Relaxed structures: amorphous SiO2/HfO2 with an oxide layer of 75% Cs and 25% Sc

Each slab has the added oxide between SiO2 below and HfO2 above. Learned potentials melted, quenched and relaxed it. DFT then relaxed only its middle, for up to 12 steps.

A slab (Cs6Hf24O102Sc2Si24), relaxed in r2SCAN:
158
Lattice="10.5 0 0 0 10.5 0 0 0 30" pbc="T T F"
O 4.816 9.271 5.238
O 5.303 1.534 5.364
O 7.318 10.379 5.449
O 2.946 6.941 5.461
O 1.127 8.597 5.552
O 5.71 4.229 5.665
Si 5.718 0.02 5.812
O 1.994 0.681 5.882
O 5.503 6.865 5.946
O 0.053 6.23 6.028
Si 4.252 7.87 5.954
Si 1.434 7.113 6.147
Si 5.011 2.874 6.246
O 3.381 3.003 6.212
O 7.854 5.862 6.164
O 9.991 10.393 6.155
O 0.699 2.908 6.322
O 8.59 2.023 6.439
Si 1.025 9.971 6.381
Si 8.499 0.38 6.461
Si 6.28 5.552 6.452
Si 2.096 2.129 6.638
Si 9.253 5.872 6.996
Si 9.8 2.844 7.169
O 5.594 0.103 7.435
O 3.852 8.416 7.421
O 9.397 4.352 7.535
O 5.571 2.79 7.791
O 1.685 7.072 7.767
O 1.512 9.627 7.911
O 8.112 10.235 7.904
O 6.005 5.307 8.054
O 2.183 1.842 8.242
O 9.069 6.907 8.26
Si 2.499 8.381 8.302
O 10.091 1.973 8.505
Si 6.66 10.375 8.617
Si 5.738 3.947 8.93
Si 0.958 1.736 9.311
O 6.208 8.964 9.254
O 6.694 0.931 9.832
O 4.325 3.966 9.778
Si 9.239 7.164 9.865
O 2.961 8.229 9.851
O 6.934 3.825 9.985
O 0.96 0.335 10.117
O 10.295 8.391 10.122
O 1.108 2.915 10.393
O 8.888 0.107 10.487
O 9.723 5.806 10.589
O 7.861 7.553 10.641
Si 6.544 8.476 10.745
Si 10.29 9.883 10.754
Cs 3.881 0.553 11.243
Si 3.62 7.576 11.247
O 5.274 7.617 11.215
Si 3.977 4.462 11.286
O 3.352 5.941 11.279
Si 7.58 0.708 11.357
Si 6.84 3.627 11.603
O 6.777 9.756 11.773
O 6.688 2.058 11.933
Si 1.246 3.178 11.974
O 2.872 3.53 12.108
O 5.408 4.332 12.097
Si 9.488 5.332 12.143
O 8.164 4.311 12.217
O 0.1 9.876 12.366
O 0.321 4.383 12.468
O 3.114 8.319 12.523
O 8.648 1.034 12.732
O 0.813 1.865 12.836
Si 10.15 0.722 13.235
O 9.425 6.432 13.247
Cs 7.728 8.418 14.32
Cs 1.07 7.928 14.385
Cs 4.004 5.559 14.562
O 10.183 0.459 14.812
Cs 9.241 4.015 15.276
O 7.077 5.918 15.419
Cs 3.934 0.542 15.86
Sc 0.373 0.601 16.73
O 1.532 2.249 16.681
O 1.568 9.594 16.773
O 5.297 4.021 16.939
Hf 6.225 5.791 17.045
O 4.881 7.331 17.092
O 3.588 1.818 18.418
O 10.155 1.882 18.383
Hf 1.675 3.013 18.486
O 7.33 4.679 18.489
O 7.135 7.187 18.46
O 10.321 7.305 18.459
O 6.951 9.71 18.547
O 10.151 9.869 18.468
O 6.958 2.096 18.576
O 3.26 4.374 18.59
O 10.464 4.402 18.578
Sc 1.489 8.675 18.563
O 3.553 9.472 18.634
Hf 5.099 3.124 18.741
Hf 5.298 8.437 18.737
Hf 8.709 8.412 19.011
Hf 8.685 3.15 19.051
O 1.961 6.912 19.683
Hf 3.455 0.468 20.029
O 1.654 1.682 20.028
Hf 0.094 5.858 19.976
O 5.105 6.858 19.982
Hf 6.878 0.602 20.095
Hf 10.394 0.585 20.106
Hf 3.388 5.623 20.132
Hf 7.04 5.835 20.143
O 5.157 1.637 20.328
O 5.281 4.38 20.434
O 8.752 6.956 20.425
O 1.573 9.697 20.449
O 8.665 1.719 20.468
O 8.687 4.439 20.601
O 1.653 4.507 20.616
O 5.253 9.636 20.559
O 8.689 9.677 20.585
O 3.443 0.336 22.206
O 6.938 0.332 22.208
O 10.443 0.331 22.212
O 3.445 5.586 22.214
O 6.94 5.582 22.217
O 10.44 5.582 22.216
O 3.437 3.059 22.409
O 6.939 3.058 22.408
O 10.443 3.055 22.407
O 3.439 8.31 22.412
O 6.941 8.305 22.407
O 10.44 8.306 22.403
Hf 1.69 4.17 22.701
Hf 5.189 4.172 22.701
Hf 8.692 4.172 22.699
Hf 1.689 9.422 22.693
Hf 5.191 9.42 22.694
Hf 8.69 9.421 22.693
Hf 3.439 1.583 23.794
Hf 6.938 1.585 23.791
Hf 10.441 1.585 23.794
Hf 3.44 6.836 23.798
Hf 6.941 6.834 23.798
Hf 10.441 6.838 23.796
O 1.698 0.29 24.166
O 5.192 0.29 24.166
O 8.683 0.293 24.164
O 1.688 2.73 24.227
O 5.186 2.73 24.222
O 8.692 2.732 24.219
O 1.696 5.542 24.17
O 5.19 5.539 24.176
O 8.692 5.542 24.172
O 1.686 7.983 24.221
O 5.191 7.979 24.22
O 8.691 7.983 24.22

A slab (Cs6Hf24O102Sc2Si24), relaxed in r2SCAN:
158
Lattice="10.5 0 0 0 10.5 0 0 0 30" pbc="T T F"
O 3.835 1.949 5.233
O 5.42 7.312 5.231
O 4.566 9.791 5.315
O 7.179 9.641 5.393
O 4.214 4.76 5.48
O 2.009 0.063 5.666
O 0.617 8.298 5.723
O 9.753 10.49 5.724
O 2.869 7.014 5.77
Si 5.799 8.831 5.798
Si 3.579 0.453 5.876
O 0.619 5.64 5.859
Si 4.319 6.324 5.975
O 7.817 1.751 6.082
Si 3.627 3.347 6.079
Si 8.202 0.136 6.205
Si 0.658 9.84 6.221
O 2.006 3.444 6.256
Si 1.352 7.005 6.319
O 9.778 3.491 6.367
Si 0.667 4.243 6.689
Si 8.435 2.931 7.067
O 5.976 8.555 7.391
O 3.978 0.544 7.454
O 4.425 3.103 7.474
O 7.401 4.099 7.59
O 4.625 6.351 7.578
O 0.725 9.852 7.83
O 8.092 10.269 7.799
O 1.272 7.04 7.952
Si 4.677 1.736 8.313
O 0.771 4.534 8.287
O 8.822 2.155 8.434
Si 5.634 7.336 8.404
O 6.238 1.427 8.637
Si 7.788 0.97 8.848
O 6.863 6.361 8.853
Si 7.039 4.751 9.053
Si 1.141 5.869 9.117
Si 1.021 9.223 9.259
O 2.595 9.152 9.598
O 3.815 1.747 9.67
O 5.008 8.043 9.703
O 5.692 4.173 9.804
O 2.565 5.816 9.887
O 8.249 4.396 10.07
O 0.014 6.179 10.21
O 10.392 8.954 10.219
O 8.089 0.575 10.362
Si 3.854 8.777 10.566
Si 3.986 1.277 11.206
O 4.438 10.169 11.206
O 0.13 1.278 11.285
Si 5.358 3.995 11.405
Si 2.935 6.056 11.461
Si 9.07 1.012 11.591
Si 8.276 4.064 11.67
O 3.435 7.619 11.655
O 5.019 2.431 11.792
O 4.11 4.979 11.819
Si 10.467 6.24 11.845
O 2.638 1.366 12.019
O 8.475 2.497 12.036
O 6.738 4.419 12.185
O 9.419 5.047 12.304
O 1.539 5.883 12.309
O 9.99 7.628 12.462
Si 1.142 1.008 12.585
O 8.968 10.263 12.647
O 1.053 9.854 12.777
Si 10.115 9.138 13.194
Cs 6.206 8.588 13.741
O 0.804 1.814 13.862
O 9.975 8.85 14.722
Cs 2.748 3.495 15.117
Cs 2.646 8.635 15.064
Cs 6.502 2.892 15.229
O 4.71 0.13 15.33
O 4.431 5.957 15.402
Cs 9.789 6.265 16.124
Cs 10.03 0.824 16.36
O 5.989 8.237 16.643
O 7.045 5.092 16.98
Hf 5.455 6.329 16.965
Hf 5.446 10.138 17.026
O 6.989 0.914 17.08
O 3.909 6.128 18.383
O 3.864 10.161 18.389
O 8.842 2.973 18.605
O 3.633 3.041 18.715
O 1.132 3.091 18.712
O 8.913 6.602 18.727
O 8.892 9.921 18.744
O 1.275 6.477 18.761
O 1.236 10.014 18.788
O 6.362 3.002 18.851
O 6.409 6.622 18.934
Hf 7.613 1.273 19.041
Hf 7.629 4.696 18.983
O 6.396 9.867 18.981
Sc 2.3 8.301 19.112
Sc 2.447 1.3 19.162
Hf 2.458 4.702 19.176
Hf 7.763 8.255 19.306
Hf 10.255 2.99 20.224
Hf 4.99 2.976 20.307
Hf 10.312 6.486 20.276
O 3.888 8.212 20.309
Hf 10.317 10.037 20.276
O 9.16 4.746 20.414
Hf 5.014 6.476 20.355
Hf 4.957 9.995 20.353
O 9.143 1.255 20.456
O 3.867 1.206 20.551
O 3.837 4.775 20.63
O 6.384 1.244 20.737
O 1.14 1.284 20.744
O 6.394 4.758 20.714
O 1.163 8.246 20.743
O 9.177 8.243 20.684
O 1.161 4.752 20.759
O 6.391 8.22 20.855
O 5.243 3.006 22.434
O 10.498 2.99 22.436
O 0.002 6.493 22.437
O 5.247 6.496 22.435
O 5.245 9.994 22.427
O 10.495 9.999 22.43
O 2.522 3 22.634
O 7.772 3 22.629
O 2.525 6.497 22.63
O 7.777 6.494 22.624
O 2.522 9.999 22.622
O 7.769 9.995 22.634
Hf 1.407 1.248 22.916
Hf 6.659 1.248 22.916
Hf 1.409 4.748 22.922
Hf 6.656 4.748 22.919
Hf 1.409 8.248 22.914
Hf 6.658 8.243 22.916
Hf 3.993 2.999 24.02
Hf 9.243 2.995 24.018
Hf 3.994 6.498 24.02
Hf 9.242 6.494 24.017
Hf 3.993 9.997 24.011
Hf 9.245 9.995 24.015
O 0.036 1.243 24.39
O 2.846 1.246 24.442
O 5.285 1.249 24.383
O 8.096 1.248 24.443
O 0.036 4.743 24.392
O 8.095 4.748 24.446
O 5.287 4.751 24.394
O 5.287 8.248 24.387
O 8.096 8.241 24.443
O 0.036 8.25 24.384
O 2.846 8.252 24.441
O 2.845 4.751 24.451

A slab (Cs6Hf24O102Sc2Si24), relaxed in r2SCAN:
158
Lattice="10.5 0 0 0 10.5 0 0 0 30" pbc="T T F"
O 3.696 0.195 5.22
O 1.957 2.213 5.258
O 0.95 10.071 5.307
O 6.264 9.827 5.42
O 7.103 7.134 5.593
O 8.821 9.131 5.603
Si 2.177 0.62 5.68
O 6.562 4.452 5.688
O 9.173 5.46 5.684
O 1.336 4.87 5.774
O 0.394 7.495 5.935
O 3.919 3.954 6.033
Si 7.304 8.705 6.048
Si 5.102 0.3 6.077
Si 2.313 3.588 6.124
Si 7.601 5.665 6.13
Si 10.387 9.056 6.091
O 5.554 1.892 6.196
Si 0.138 5.901 6.285
Si 5.445 3.518 6.49
O 2.238 0.575 7.289
O 10.259 9.547 7.634
O 4.855 10.169 7.561
O 2.057 3.175 7.672
O 6.982 8.707 7.662
O 7.612 5.646 7.753
O 0.058 5.784 7.899
O 5.776 3.847 8.08
Si 1.889 1.726 8.356
Si 5.565 8.991 8.426
O 4.657 7.613 8.466
O 0.335 1.472 8.752
Si 6.919 4.729 8.884
O 2.027 7.171 8.898
Si 10.296 10.442 8.962
Si 0.795 6.167 9.276
Si 3.554 6.987 9.41
O 2.901 1.345 9.529
O 8.724 10.247 9.507
O 3.825 5.388 9.561
O 8.006 3.805 9.717
O 6.001 9.741 9.78
O 6.46 5.832 10.002
O 1.422 4.91 10.135
O 10.255 6.835 10.326
O 0.623 9.882 10.251
Si 7.515 9.557 10.389
Si 2.923 4.657 10.699
O 7.46 7.98 10.718
O 3.689 7.683 10.879
Si 3.09 1.565 11.126
O 3.237 3.186 11.14
Si 8.354 3.871 11.326
Si 7.048 6.482 11.454
O 9.765 4.636 11.708
O 1.644 1.239 11.822
Si 9.935 6.268 11.82
Si 0.75 10.405 11.787
O 7.483 10.432 11.757
O 4.277 0.95 11.915
O 8.421 2.39 11.932
O 7.21 4.783 12.041
O 3.353 5.394 12.1
Si 4.047 6.845 12.216
O 5.666 6.817 12.421
O 8.516 6.771 12.414
O 9.896 0.267 12.6
O 1.476 9.209 12.586
Si 8.386 0.928 12.674
O 0.647 6.692 12.846
Cs 5.374 3.063 13.346
Cs 5.426 9.623 13.434
O 3.226 7.508 13.462
Si 1.602 7.887 13.485
O 7.783 1.016 14.136
O 1.183 8.157 15.001
Cs 9.462 5.585 15.22
Cs 9.771 0.221 16.113
O 1.813 5.568 16.394
Cs 4.949 5.531 16.756
Sc 1.656 7.468 16.817
Cs 4.723 0.363 16.935
Sc 1.718 3.856 17.285
O 3.43 2.915 17.59
O 10.486 2.975 17.56
O 10.443 8.036 17.607
O 3.333 8.249 17.61
O 1.755 4.261 19.248
O 8.518 4.041 19.407
O 5.298 4.061 19.403
O 5.271 6.767 19.426
O 5.335 9.297 19.403
O 8.5 9.275 19.4
O 5.232 1.55 19.472
O 8.599 1.543 19.453
O 1.669 1.671 19.499
Hf 10.291 2.864 19.527
O 8.512 6.749 19.472
O 1.679 7.088 19.496
Hf 3.613 8.012 19.541
Hf 10.178 7.971 19.515
Hf 3.481 2.884 19.619
Hf 6.917 2.877 19.928
Hf 6.92 8.118 19.96
O 0.141 9.635 20.633
O 3.214 9.648 20.679
Hf 5.149 0.193 20.95
Hf 8.703 0.185 20.924
Hf 1.674 5.546 20.907
Hf 1.65 0.419 21.025
O 10.461 4.325 21.019
Hf 5.16 5.415 20.993
Hf 8.683 5.394 20.984
O 3.402 4.333 21.117
O 3.478 1.584 21.429
O 10.351 1.561 21.429
O 6.913 4.275 21.37
O 3.488 6.842 21.39
O 10.361 6.818 21.383
O 6.922 9.56 21.358
O 6.917 1.545 21.453
O 6.892 6.805 21.487
O 1.66 0.414 23.098
O 5.165 0.414 23.098
O 8.663 0.414 23.099
O 1.667 5.665 23.098
O 5.169 5.664 23.095
O 8.665 5.663 23.097
O 1.668 2.942 23.298
O 5.17 2.943 23.295
O 8.668 2.942 23.296
O 1.667 8.193 23.292
O 5.166 8.192 23.29
O 8.668 8.192 23.293
Hf 3.42 1.832 23.583
Hf 6.918 1.83 23.584
Hf 10.417 1.83 23.584
Hf 3.417 7.081 23.578
Hf 6.917 7.08 23.577
Hf 10.418 7.081 23.58
Hf 1.669 4.416 24.685
Hf 5.17 4.419 24.683
Hf 8.668 4.416 24.684
Hf 1.666 9.668 24.683
Hf 5.166 9.665 24.682
Hf 8.665 9.666 24.683
O 3.414 0.463 25.054
O 6.915 0.463 25.059
O 10.414 0.462 25.057
O 3.421 3.272 25.109
O 6.918 3.273 25.109
O 10.417 3.27 25.112
O 3.42 5.712 25.052
O 6.917 5.715 25.055
O 10.418 5.711 25.053
O 3.417 8.521 25.106
O 6.914 8.522 25.102
O 10.416 8.521 25.105

A slab (Cs6Hf24O102Sc2Si24), relaxed in r2SCAN:
158
Lattice="10.5 0 0 0 10.5 0 0 0 30" pbc="T T F"
O 8.274 3.358 5.211
O 6.327 1.685 5.293
O 5.627 4.313 5.527
O 10.084 5.055 5.621
O 4.597 10.316 5.653
O 1.891 0.118 5.752
Si 6.782 3.162 5.783
O 0.167 2.249 5.926
Si 9.652 3.538 6.067
O 1.067 7.062 6.073
O 9.02 7.674 6.093
O 9.786 10.264 6.052
Si 5.993 0.391 6.221
O 7.184 9.766 6.155
O 3.271 8.268 6.293
O 3.303 5.57 6.368
Si 10.114 6.482 6.431
Si 3.222 9.884 6.373
Si 0.534 0.724 6.455
Si 8.67 9.215 6.583
Si 4.653 4.762 6.792
Si 2.508 6.942 6.785
O 6.888 3.154 7.411
O 4.352 3.371 7.629
O 5.704 0.952 7.744
O 9.363 3.619 7.651
O 5.41 5.811 7.758
O 3.261 10.345 7.925
O 9.987 6.098 8.023
O 0.81 0.624 8.085
Si 5.638 2.513 8.217
O 8.748 9.251 8.205
O 2.224 7.022 8.377
Si 9.175 4.836 8.689
O 6.569 7.898 8.703
Si 2.168 0.381 8.974
O 7.698 5.417 8.953
Si 6.348 6.304 8.958
Si 7.624 8.949 9.4
O 5.842 2.698 9.821
Si 1.994 7.754 9.794
O 1.759 9.404 9.756
Cs 9.04 1.527 10.038
O 2.509 1.587 9.954
O 7.057 10.25 10.009
O 9.925 4.484 10.069
O 5.608 6.052 10.36
O 0.834 6.767 10.408
O 8.402 7.993 10.549
O 2.004 4.234 10.553
Si 0.7 5.192 10.824
O 3.235 7.526 10.805
Si 2.444 2.747 11.184
Si 5.623 2.751 11.453
O 4.013 2.789 11.716
Si 5.838 5.787 11.923
O 6.179 4.186 12.092
Si 8.125 7.966 12.139
O 6.467 1.565 12.19
O 1.442 2.368 12.331
O 0.266 5.257 12.384
Si 3.35 7.377 12.415
O 7.068 6.719 12.488
O 7.499 9.385 12.611
Cs 0.743 10.173 12.589
O 4.429 6.146 12.698
O 9.555 7.609 12.892
O 3.944 8.731 12.987
O 1.845 7.198 13.062
Si 6.898 0.3 13.238
Si 0.311 6.581 13.363
O 5.528 10.477 14.012
O 8.049 0.794 14.229
Si 4.108 9.729 14.275
O 2.883 0.227 14.369
Cs 10.057 3.052 14.457
Cs 3.612 2.888 14.867
O 0.122 6.221 14.879
Cs 7.805 6.213 15.535
O 4.267 8.815 15.614
Cs 1.254 8.916 16.105
O 7.417 8.854 16.135
Sc 8.23 0.122 16.208
O 10.064 0.901 16.728
O 6.498 0.772 16.927
Sc 5.671 9.294 16.899
O 5.382 7.815 18.454
O 8.417 10.329 18.546
O 1.419 5.071 18.639
O 8.462 5.122 18.603
O 1.585 10.315 18.595
O 4.773 10.313 18.593
Hf 10.233 1.037 18.68
O 1.533 2.314 18.653
O 8.409 2.344 18.674
O 4.867 2.36 18.741
O 4.9 5.274 18.683
O 1.439 7.534 18.723
O 8.5 7.569 18.752
Hf 6.701 1.12 18.895
Hf 3.181 1.035 19.136
Hf 3.099 6.164 19.096
Hf 6.766 6.331 19.098
Hf 10.185 6.273 19.116
Hf 8.471 9.026 20.149
Hf 1.381 3.62 20.191
Hf 4.963 3.726 20.209
Hf 8.447 3.664 20.174
Hf 1.451 8.988 20.171
Hf 4.987 8.967 20.176
O 6.673 10.111 20.344
O 10.228 10.08 20.274
O 6.703 4.848 20.45
O 3.142 4.803 20.501
O 10.18 4.851 20.497
O 10.207 2.329 20.581
O 6.679 2.363 20.642
O 3.324 7.528 20.558
O 3.212 10.079 20.556
O 3.168 2.317 20.7
O 6.682 7.569 20.689
O 10.222 7.569 20.676
O 1.456 3.466 22.325
O 4.958 3.47 22.326
O 8.449 3.47 22.327
O 1.456 8.715 22.32
O 4.957 8.718 22.322
O 8.448 8.719 22.321
O 1.459 0.939 22.516
O 4.961 0.942 22.521
O 8.459 0.943 22.519
O 1.459 6.189 22.518
O 4.959 6.191 22.522
O 8.457 6.192 22.52
Hf 3.209 2.055 22.807
Hf 6.709 2.059 22.81
Hf 10.209 2.055 22.808
Hf 3.21 7.304 22.805
Hf 6.708 7.308 22.807
Hf 10.209 7.303 22.803
Hf 1.459 4.718 23.908
Hf 4.96 4.719 23.911
Hf 8.457 4.72 23.911
Hf 1.459 9.967 23.903
Hf 4.96 9.969 23.907
Hf 8.458 9.97 23.906
O 3.208 0.614 24.333
O 6.71 0.616 24.334
O 10.21 0.615 24.332
O 3.209 3.424 24.281
O 6.706 3.426 24.289
O 10.208 3.424 24.279
O 3.208 5.866 24.335
O 6.71 5.868 24.336
O 10.21 5.866 24.333
O 3.208 8.673 24.276
O 6.707 8.675 24.283
O 10.206 8.674 24.273

A slab (Cs6Hf24O102Sc2Si24), relaxed in r2SCAN:
158
Lattice="10.5 0 0 0 10.5 0 0 0 30" pbc="T T F"
O 10.432 10.447 5.037
O 2.629 0.649 5.138
O 0.204 5.222 5.135
O 7.85 9.579 5.16
O 0.784 2.546 5.315
O 2.8 4.302 5.254
O 8.093 5.905 5.326
O 5.471 4.987 5.366
O 6.049 7.687 5.519
O 9.876 7.841 5.488
O 5.212 10.276 5.534
Si 1.084 0.961 5.618
Si 1.238 4.073 5.716
Si 9.383 9.387 5.73
O 4.524 2.376 5.85
Si 6.55 6.152 5.833
Si 9.622 6.257 5.835
Si 4.257 4.004 5.949
Si 6.425 9.243 5.918
Si 4.026 0.804 6.006
O 1.032 0.646 7.206
O 1.184 4.244 7.328
O 9.28 9.691 7.335
O 6.723 6.075 7.427
O 3.598 0.367 7.539
O 4.113 4.438 7.507
O 9.85 6.064 7.454
O 6.734 9.429 7.52
Si 2.177 0.593 8.328
Si 0.467 5.274 8.348
Si 8.024 10.09 8.283
O 7.815 1.216 8.374
O 5.628 2.714 8.653
Si 4.748 4.046 8.918
O 1.535 6.356 8.947
Si 6.488 6.473 9.002
O 2.151 1.875 9.248
O 1.848 9.789 9.235
Si 6.914 2.081 9.438
O 5.7 7.797 9.536
O 0.049 4.311 9.568
O 5.645 5.202 9.576
O 7.95 6.491 9.704
O 7.98 9.448 9.745
O 3.616 3.796 10.032
O 7.818 3.268 10.106
Si 2 6.7 10.468
Si 2.698 2.58 10.579
O 3.528 7.13 10.594
O 6.42 1.196 10.723
Si 1.168 9.507 10.662
O 10.158 10.006 10.844
O 1.143 7.956 11.009
Si 4.865 7.997 10.968
Si 0.418 4.463 11.176
Si 8.503 6.429 11.217
Si 8.692 9.436 11.173
O 4.376 9.555 11.31
O 1.464 3.091 11.445
O 9.989 5.92 11.359
O 3.682 1.634 11.462
O 1.779 5.439 11.45
Si 8.169 3.683 11.636
O 8.532 7.958 11.838
O 1.931 10.293 11.826
O 9.73 3.594 12.021
O 7.639 5.211 11.979
Si 3.495 0.15 12.139
O 5.583 7.422 12.246
O 8.143 0.003 12.258
Si 6.912 1.093 12.286
O 7.463 2.61 12.634
Cs 4.577 4.747 12.582
O 5.991 0.601 13.457
O 3.418 0.257 13.744
Cs 0.396 1.467 13.678
Cs 6.822 8.332 14.55
Cs 2.856 7.576 14.583
O 5.309 3.047 14.828
Sc 4.749 1.015 15.016
Cs 7.828 4.503 15.149
O 2.431 4.172 15.242
O 4.772 9.749 16.103
Hf 4.213 3.886 16.174
O 10.143 2.733 16.352
O 4.839 5.833 16.403
Hf 1.02 4.151 16.63
O 3.97 1.976 16.739
O 10.466 5.768 16.697
Cs 9.889 9.464 16.968
O 2.683 4.468 17.907
Hf 4.267 9.397 17.914
O 7.906 0.939 17.971
O 3.023 7.627 18.04
O 8.428 7.318 18.136
O 2.792 0.287 18.232
Hf 9.241 2.375 18.207
O 8.132 4.239 18.185
O 5.174 3.925 18.271
Hf 4.526 6.056 18.355
O 5.584 7.918 18.494
Hf 9.508 5.719 18.558
Sc 4.285 1.98 18.717
O 0.247 3.858 18.671
O 5.392 0.224 18.882
O 0.103 1.225 19.034
O 0.642 9.081 19.513
O 0.692 6.08 19.687
Hf 7.199 7.526 19.686
Hf 1.621 0.331 19.786
Hf 7.081 0.79 19.832
Hf 6.77 3.976 19.814
Hf 1.86 4.291 19.765
O 5.994 5.856 19.755
Hf 1.946 7.667 19.758
O 8.248 2.467 20.066
O 3.226 5.839 20.137
O 5.687 2.324 20.234
O 2.787 2.381 20.155
O 7.949 9.437 20.246
O 3.143 9.263 20.341
O 8.539 5.933 20.383
O 7.085 7.627 21.779
O 1.832 0.528 21.913
O 1.879 4.201 21.853
O 7.058 4.319 21.868
O 1.868 7.513 21.922
O 7.196 0.651 22.047
O 4.462 4.155 22.049
O 4.384 7.616 21.99
O 4.402 0.498 22.135
Hf 3.562 2.362 22.277
O 9.657 3.855 22.339
Hf 3.355 5.817 22.296
Hf 8.388 9.311 22.283
Hf 3.273 9.313 22.36
Hf 8.598 5.681 22.466
O 9.633 7.707 22.51
O 9.707 0.223 22.935
Hf 8.509 2.16 23.425
Hf 5.872 7.59 23.404
Hf 0.735 4.041 23.523
Hf 5.991 4.29 23.558
Hf 0.794 7.382 23.561
Hf 5.923 0.403 23.657
Hf 0.968 0.703 23.656
O 5.148 2.367 23.727
O 2.232 2.366 23.802
O 7.22 6.119 23.84
O 2.041 5.793 23.865
O 4.728 5.907 23.894
O 7.167 9.126 23.853
O 10.101 5.733 23.984
O 4.617 9.25 23.966
O 1.64 9.278 24.009
O 7.68 3.646 24.345
O 10.319 2.313 24.365
O 7.449 1.093 24.665

A slab (Cs6Hf24O102Sc2Si24), relaxed in r2SCAN:
158
Lattice="10.5 0 0 0 10.5 0 0 0 30" pbc="T T F"
O 8.019 7.15 5.198
O 6.321 9.27 5.303
O 5.318 6.712 5.449
O 4.869 4.063 5.59
O 8.17 0.663 5.653
O 5.598 1.404 5.825
O 0.346 6.641 5.845
Si 6.573 7.713 5.776
O 3.066 2.214 6.003
Si 6.651 0.181 6.09
O 2.818 5.676 6.096
O 0.367 1.914 6.241
Si 4.449 5.534 6.19
Si 9.285 6.987 6.236
Si 4.62 2.615 6.323
O 8.524 3.012 6.422
Si 9.27 1.555 6.518
O 1.88 10.378 6.568
Si 1.857 1.486 6.8
Si 1.638 6.504 6.847
O 9.398 8.479 6.888
O 8.886 5.684 7.118
O 2.342 7.92 7.167
O 6.735 7.722 7.395
Si 8.494 4.187 7.535
O 6.513 10.289 7.688
O 9.37 0.597 7.841
O 4.791 5.529 7.785
Si 1.972 9.331 7.801
O 4.869 2.918 7.924
Si 9.541 9.507 8.145
O 7.057 4.287 8.235
O 1.124 5.967 8.313
O 2.27 1.735 8.388
Si 6.81 8.898 8.505
O 9.59 3.572 8.563
Si 5.484 4.293 8.58
O 0.569 9.319 8.638
O 3.149 9.835 8.793
O 8.344 8.998 9.118
Si 3.229 0.854 9.391
O 4.811 1.104 9.535
O 5.813 8.653 9.764
Si 1.213 5.824 9.894
Si 9.95 3.461 10.145
O 5.35 4.46 10.137
O 2.615 5.116 10.338
O 0.734 2.544 10.459
O 10.434 4.995 10.504
O 7.249 0.861 10.567
O 1.188 7.291 10.557
O 2.723 1.143 10.921
Si 5.674 1.081 10.899
O 8.851 2.779 11.1
O 3.537 8.307 11.296
Si 5.156 8.711 11.317
Cs 8.457 7.062 11.617
Si 8.389 1.294 11.655
Si 1.726 2.177 11.661
O 5.453 2.466 11.718
Si 5.785 4.103 11.682
Si 2.13 7.731 11.819
O 5.141 10.314 11.758
O 9.591 0.243 11.883
Si 2.973 4.951 11.922
O 7.103 4.643 12.272
O 2.237 3.569 12.359
O 5.933 7.85 12.355
O 4.466 4.767 12.459
O 2.374 6.294 12.65
O 1.231 8.7 12.715
O 1.301 1.46 13.049
O 7.593 1.413 13.072
Hf 0.348 10.322 13.478
Cs 4.353 1.613 14.266
Si 7.901 1.082 14.637
O 9.357 0.363 14.695
Cs 4.808 6.859 14.704
Cs 0.355 3.648 15.161
O 1.259 9.822 15.276
O 6.871 10.475 15.258
O 7.808 2.537 15.372
Cs 9.082 8.143 16.092
O 4.115 9.858 16.154
Hf 2.3 9.45 16.841
Hf 5.936 9.935 16.977
O 2.322 7.551 17.083
O 6.28 7.96 17.186
O 9.664 2.037 17.27
O 6.414 1.467 17.436
Hf 7.882 2.935 17.351
O 8.478 4.88 17.939
O 0.985 5.23 18.189
O 7.911 9.962 18.412
O 0.97 10.124 18.372
Sc 9.518 0.649 18.599
O 4.424 5.78 18.626
O 4.716 10.418 18.649
O 6.335 3.731 18.68
Sc 6.333 6.643 18.695
Hf 2.476 6.419 18.826
Hf 9.814 5.951 19.049
Hf 5.701 1.692 19.325
O 8.324 7.365 19.281
O 8.296 2.166 19.391
O 3.979 2.655 19.375
O 0.612 7.407 19.655
O 2.957 8.211 19.711
Cs 1.211 2.727 19.859
O 5.961 8.086 20.043
Hf 4.592 4.344 20.199
Hf 7.771 9.081 20.202
Hf 1.137 9.248 20.226
Hf 7.687 3.855 20.342
Hf 4.429 9.377 20.313
O 9.71 10.146 20.536
O 2.826 5.306 20.636
O 6.242 0.07 20.724
O 9.496 4.974 20.676
O 6.333 5.437 20.675
O 2.684 10.498 20.786
O 6.111 2.805 20.979
O 0.95 4.064 22.394
O 4.445 4.066 22.396
O 7.954 4.068 22.396
O 0.945 9.316 22.389
O 4.455 9.317 22.39
O 7.949 9.318 22.389
O 0.953 1.344 22.577
O 4.448 1.345 22.582
O 7.951 1.344 22.582
O 0.951 6.59 22.587
O 4.45 6.592 22.584
O 7.948 6.593 22.585
Hf 2.7 0.226 22.868
Hf 6.199 0.227 22.87
Hf 9.701 0.225 22.869
Hf 2.699 5.473 22.879
Hf 6.198 5.476 22.876
Hf 9.699 5.474 22.879
Hf 0.952 2.808 23.975
Hf 4.449 2.809 23.977
Hf 7.952 2.809 23.975
Hf 0.95 8.06 23.973
Hf 4.45 8.061 23.973
Hf 7.949 8.064 23.974
O 6.2 4.103 24.347
O 2.697 9.35 24.336
O 6.201 9.356 24.345
O 9.699 9.354 24.344
O 2.699 1.656 24.402
O 6.199 1.662 24.398
O 9.703 1.659 24.395
O 2.695 4.1 24.352
O 9.704 4.102 24.353
O 2.702 6.91 24.405
O 6.198 6.913 24.402
O 9.698 6.912 24.402
